Relaxed crystal structures

Ta2PdAl3 (P63/mmc), relaxed in r2SCAN:
{"group": "P6_3/mmc", "cell": {"a": 5.172, "c": 7.954}, "sites": [["Ta", "4f", "1/3", "2/3", 0.0711], ["Pd", "2a", 0, 0, 0], ["Al", "6h", 0.829, 0.658, 0.25]]}

Pd8Al11 (P3m1), relaxed in r2SCAN:
{"group": "P3m1", "cell": {"a": 8.41, "c": 5.133}, "sites": [["Al", "1a", 0, 0, 0], ["Al", "3d", 0.5017, 0.4983, -0.0173], ["Al", "3d", 0.1665, 0.8335, 0.6375], ["Al", "1b", "1/3", "2/3", 0.3491], ["Al", "3d", 0.8311, 0.1689, 0.3505], ["Pd", "1c", "2/3", "1/3", 0.1388], ["Pd", "3d", 0.1677, 0.8323, 0.1514], ["Pd", "1b", "1/3", "2/3", 0.838], ["Pd", "3d", 0.836, 0.164, 0.8371]]}

Pd3Al4 (R3), no spin, relaxed in r2SCAN:
{"group": "R3", "cell": {"a": 7.235, "c": 15.524}, "sites": [["Al", "3a", 0, 0, 0.5487], ["Al", "3a", 0, 0, 0.8819], ["Pd", "3a", 0, 0, 0.0499], ["Pd", "3a", 0, 0, 0.3885], ["Pd", "3a", 0, 0, 0.7209], ["Al", "9b", 0.3331, -0.0019, -0.0011], ["Al", "9b", 0.6764, -0.0001, 0.1212], ["Pd", "9b", 0.6637, -0.0013, 0.2822]]}

Pd7Al8 (Pm-3m), relaxed in r2SCAN:
{"group": "Pm-3m", "cell": {"a": 6.051}, "sites": [["Al", "8g", 0.2437, 0.2437, 0.2437], ["Pd", "1b", 0.5, 0.5, 0.5], ["Pd", "3c", 0, 0.5, 0.5], ["Pd", "3d", 0.5, 0, 0]]}

PdAl2 (Fm-3m), relaxed in r2SCAN:
{"group": "Fm-3m", "cell": {"a": 5.899}, "sites": [["Pd", "4a", 0, 0, 0], ["Al", "8c", 0.25, 0.25, 0.25]]}

Pd7Al12 (P3m1), relaxed in r2SCAN:
{"group": "P3m1", "cell": {"a": 8.384, "c": 5.13}, "sites": [["Al", "1a", 0, 0, 0], ["Al", "3d", 0.5048, 0.4952, 0.0108], ["Al", "1c", "2/3", "1/3", 0.663], ["Al", "3d", 0.1671, 0.8329, 0.6552], ["Al", "1b", "1/3", "2/3", 0.3639], ["Al", "3d", 0.8329, 0.1671, 0.3605], ["Pd", "3d", 0.1674, 0.8326, 0.1664], ["Pd", "1b", "1/3", "2/3", 0.8519], ["Pd", "3d", 0.8321, 0.1679, 0.8525]]}

HePd7Al12 (P3m1), no spin, relaxed in r2SCAN:
{"group": "P3m1", "cell": {"a": 8.572, "c": 5.11}, "sites": [["Al", "1a", 0, 0, 0], ["Al", "3d", 0.4975, 0.5025, 0.0276], ["Al", "1c", "2/3", "1/3", 0.8338], ["Al", "3d", 0.1696, 0.8304, 0.6954], ["Al", "1b", "1/3", "2/3", 0.3966], ["Al", "3d", 0.8592, 0.1408, 0.4043], ["Pd", "3d", 0.1684, 0.8316, 0.2004], ["Pd", "1b", "1/3", "2/3", 0.8854], ["Pd", "3d", 0.8311, 0.1689, 0.8936], ["He", "1c", "2/3", "1/3", 0.3782]]}

Pd2Al3 (P-3m1), relaxed in MS2:
{"group": "P-3m1", "cell": {"a": 4.214, "c": 5.152}, "sites": [["Al", "1a", 0, 0, 0], ["Al", "2d", "1/3", "2/3", 0.645], ["Pd", "2d", "1/3", "2/3", 0.1548]]}

Pd7Al12 (P3m1), relaxed in MS2:
{"group": "P3m1", "cell": {"a": 8.369, "c": 5.13}, "sites": [["Al", "1a", 0, 0, 0], ["Al", "3d", 0.5055, 0.4945, 0.0112], ["Al", "1c", "2/3", "1/3", 0.6519], ["Al", "3d", 0.1673, 0.8327, 0.6513], ["Al", "1b", "1/3", "2/3", 0.3619], ["Al", "3d", 0.8318, 0.1682, 0.3581], ["Pd", "3d", 0.1673, 0.8327, 0.161], ["Pd", "1b", "1/3", "2/3", 0.8518], ["Pd", "3d", 0.8325, 0.1675, 0.8509]]}

Pd7Al12 (Pm), relaxed in r2SCAN:
{"group": "Pm", "cell": {"a": 7.258, "b": 8.374, "c": 5.134, "beta": 90.01}, "sites": [["Al", "1a", 0.008, 0, 0.002], ["Al", "1b", -0.0058, 0.5, 0.0018], ["Al", "2c", 0.4903, 0.2413, 0.006], ["Al", "1a", 0.33, 0, 0.6544], ["Al", "1b", 0.3291, 0.5, 0.6477], ["Al", "2c", 0.8291, 0.2514, 0.6483], ["Al", "1a", 0.6583, 0, 0.3557], ["Al", "1b", 0.6636, 0.5, 0.3559], ["Al", "2c", 0.1633, 0.248, 0.3537], ["Pd", "1b", 0.3306, 0.5, 0.16], ["Pd", "2c", 0.8283, 0.2464, 0.1597], ["Pd", "1a", 0.6625, 0, 0.8447], ["Pd", "1b", 0.6606, 0.5, 0.8463], ["Pd", "2c", 0.1637, 0.2488, 0.8455]]}

Pd7Al12 (Cm), relaxed in r2SCAN:
{"group": "Cm", "cell": {"a": 10.279, "b": 8.375, "c": 7.25, "beta": 90.09}, "sites": [["Al", "2a", 0.001, 0, 0.01], ["Al", "2a", 0.5095, 0, -0.0059], ["Al", "4b", 0.0075, 0.2429, 0.492], ["Al", "2a", 0.3231, 0, 0.3295], ["Al", "2a", 0.8372, 0, 0.3321], ["Al", "4b", 0.3294, 0.2508, 0.8292], ["Al", "2a", 0.1828, 0, 0.6621], ["Al", "2a", 0.6837, 0, 0.6634], ["Al", "4b", 0.1828, 0.2544, 0.1638], ["Pd", "2a", 0.5867, 0, 0.3324], ["Pd", "4b", 0.0853, 0.2462, 0.8302], ["Pd", "2a", 0.4269, 0, 0.6616], ["Pd", "2a", 0.9292, 0, 0.6631], ["Pd", "4b", 0.428, 0.2478, 0.1648]]}

Pd3Al4 (R-3m), relaxed in r2SCAN:
{"group": "R-3m", "cell": {"a": 4.256, "c": 20.533}, "sites": [["Al", "6c", 0, 0, 0.1187], ["Al", "6c", 0, 0, 0.3706], ["Pd", "6c", 0, 0, 0.2486], ["Pd", "3b", 0, 0, 0.5]]}

Pd7Al13 (P3m1), relaxed in r2SCAN:
{"group": "P3m1", "cell": {"a": 8.509, "c": 5.135}, "sites": [["Al", "1a", 0, 0, 0], ["Al", "3d", 0.4931, 0.5069, 0.0022], ["Al", "1c", "2/3", "1/3", 0.6427], ["Al", "3d", 0.1675, 0.8325, 0.6668], ["Al", "1b", "1/3", "2/3", 0.369], ["Al", "3d", 0.8421, 0.1579, 0.3796], ["Al", "1c", "2/3", "1/3", 0.1503], ["Pd", "3d", 0.1656, 0.8344, 0.1766], ["Pd", "1b", "1/3", "2/3", 0.8533], ["Pd", "3d", 0.8266, 0.1734, 0.8715]]}

PdAl2 (R3), no spin, relaxed in r2SCAN:
{"group": "R3", "cell": {"a": 7.393, "c": 15.389}, "sites": [["Al", "3a", 0, 0, 0.2177], ["Al", "3a", 0, 0, 0.5503], ["Al", "3a", 0, 0, 0.8764], ["Al", "3a", 0, 0, 0.0482], ["Pd", "3a", 0, 0, 0.3883], ["Pd", "3a", 0, 0, 0.7169], ["Al", "9b", 0.3496, 0.0005, -0.0073], ["Al", "9b", 0.6524, -0.0008, 0.1211], ["Pd", "9b", 0.6689, 0.0182, 0.2851]]}

TaPd7Al12 (P3m1), no spin, relaxed in r2SCAN:
{"group": "P3m1", "cell": {"a": 8.49, "c": 5.245}, "sites": [["Al", "1a", 0, 0, 0], ["Al", "3d", 0.4938, 0.5062, 0.0036], ["Al", "1c", "2/3", "1/3", 0.6418], ["Al", "3d", 0.163, 0.837, 0.6639], ["Al", "1b", "1/3", "2/3", 0.3726], ["Al", "3d", 0.8339, 0.1661, 0.378], ["Ta", "1c", "2/3", "1/3", 0.1486], ["Pd", "3d", 0.1669, 0.8331, 0.1793], ["Pd", "1b", "1/3", "2/3", 0.8505], ["Pd", "3d", 0.834, 0.166, 0.8641]]}

VPd7Al12 (P3m1), no spin, relaxed in r2SCAN:
{"group": "P3m1", "cell": {"a": 8.445, "c": 5.181}, "sites": [["Al", "1a", 0, 0, 0], ["Al", "3d", 0.4975, 0.5025, 0.0154], ["Al", "1c", "2/3", "1/3", 0.6377], ["Al", "3d", 0.1636, 0.8364, 0.6608], ["Al", "1b", "1/3", "2/3", 0.3722], ["Al", "3d", 0.8297, 0.1703, 0.3692], ["V", "1c", "2/3", "1/3", 0.1447], ["Pd", "3d", 0.1667, 0.8333, 0.1748], ["Pd", "1b", "1/3", "2/3", 0.8549], ["Pd", "3d", 0.8324, 0.1676, 0.8594]]}

Pd7Al13 (Cm), relaxed in r2SCAN:
{"group": "Cm", "cell": {"a": 10.273, "b": 8.501, "c": 9.001, "beta": 124.94}, "sites": [["Al", "2a", 0.9662, 0, 0.9728], ["Al", "2a", 0.488, 0, -0.014], ["Al", "4b", 0.2365, 0.2586, 0.4932], ["Al", "2a", 0.4796, 0, 0.315], ["Al", "2a", 0.9755, 0, 0.3259], ["Al", "4b", 0.7308, 0.2558, 0.818], ["Al", "2a", 0.5113, 0, 0.6711], ["Al", "2a", 0.0016, 0, 0.6549], ["Al", "4b", 0.2506, 0.2623, 0.1435], ["Al", "2a", 0.2278, 0, 0.3173], ["Pd", "2a", 0.7334, 0, 0.3193], ["Pd", "4b", 0.4875, 0.2516, 0.8212], ["Pd", "2a", 0.7391, 0, 0.6499], ["Pd", "2a", 0.2456, 0, 0.6423], ["Pd", "4b", 0.5046, 0.2584, 0.1594]]}

Pd7Al13 (Pm), relaxed in r2SCAN:
{"group": "Pm", "cell": {"a": 7.372, "b": 4.244, "c": 10.294, "beta": 90.28}, "sites": [["Al", "1a", 0.986, 0, 0.995], ["Al", "1a", -0.0047, 0, 0.5056], ["Al", "1b", 0.5099, 0.5, 0.9771], ["Al", "1b", 0.4961, 0.5, 0.5118], ["Al", "1a", 0.3316, 0, 0.333], ["Al", "1a", 0.3267, 0, 0.8212], ["Al", "1b", 0.8219, 0.5, 0.3337], ["Al", "1b", 0.8381, 0.5, 0.8291], ["Al", "1a", 0.6785, 0, 0.1867], ["Al", "1a", 0.6653, 0, 0.6831], ["Al", "1b", 0.1419, 0.5, 0.1911], ["Al", "1b", 0.1627, 0.5, 0.6842], ["Al", "1a", 0.3323, 0, 0.0795], ["Pd", "1a", 0.328, 0, 0.5841], ["Pd", "1b", 0.8274, 0.5, 0.0862], ["Pd", "1b", 0.8318, 0.5, 0.5866], ["Pd", "1a", 0.6604, 0, 0.4291], ["Pd", "1a", 0.6572, 0, 0.9279], ["Pd", "1b", 0.1635, 0.5, 0.4281], ["Pd", "1b", 0.1762, 0.5, 0.9414]]}

Pd7Al13 (P3m1), relaxed in r2SCAN:
{"group": "P3m1", "cell": {"a": 4.243, "c": 20.647}, "sites": [["Al", "1a", 0, 0, 0.982], ["Al", "1a", 0, 0, 0.2577], ["Al", "1a", 0, 0, 0.5026], ["Al", "1a", 0, 0, 0.7485], ["Al", "1b", "1/3", "2/3", 0.0401], ["Al", "1b", "1/3", "2/3", 0.1674], ["Al", "1b", "1/3", "2/3", 0.4148], ["Al", "1b", "1/3", "2/3", 0.663], ["Al", "1b", "1/3", "2/3", 0.9082], ["Al", "1c", "2/3", "1/3", 0.0966], ["Al", "1c", "2/3", "1/3", 0.3423], ["Al", "1c", "2/3", "1/3", 0.5904], ["Al", "1c", "2/3", "1/3", 0.8384], ["Pd", "1b", "1/3", "2/3", 0.2922], ["Pd", "1b", "1/3", "2/3", 0.5416], ["Pd", "1b", "1/3", "2/3", 0.7909], ["Pd", "1c", "2/3", "1/3", 0.214], ["Pd", "1c", "2/3", "1/3", 0.4634], ["Pd", "1c", "2/3", "1/3", 0.7125], ["Pd", "1c", "2/3", "1/3", 0.9684]]}

Pd7Al13 (Pm), relaxed in r2SCAN:
{"group": "Pm", "cell": {"a": 14.826, "b": 4.232, "c": 5.143, "beta": 90.2}, "sites": [["Al", "1a", 0.993, 0, 0.985], ["Al", "1b", 0.2611, 0.5, 0.9694], ["Al", "1a", 0.5029, 0, 0.0071], ["Al", "1b", 0.7491, 0.5, 0.0132], ["Al", "1a", 0.1702, 0, 0.6455], ["Al", "1b", 0.4243, 0.5, 0.6533], ["Al", "1a", 0.6663, 0, 0.6554], ["Al", "1b", 0.9075, 0.5, 0.6606], ["Al", "1a", 0.3434, 0, 0.3657], ["Al", "1b", 0.5859, 0.5, 0.3627], ["Al", "1a", 0.8308, 0, 0.3638], ["Al", "1b", 0.0706, 0.5, 0.3944], ["Al", "1a", 0.1666, 0, 0.1555], ["Pd", "1b", 0.4179, 0.5, 0.1662], ["Pd", "1a", 0.6675, 0, 0.1664], ["Pd", "1b", 0.918, 0.5, 0.1707], ["Pd", "1a", 0.3336, 0, 0.8507], ["Pd", "1b", 0.5839, 0.5, 0.8534], ["Pd", "1a", 0.8312, 0, 0.8533], ["Pd", "1b", 0.0945, 0.5, 0.887]]}
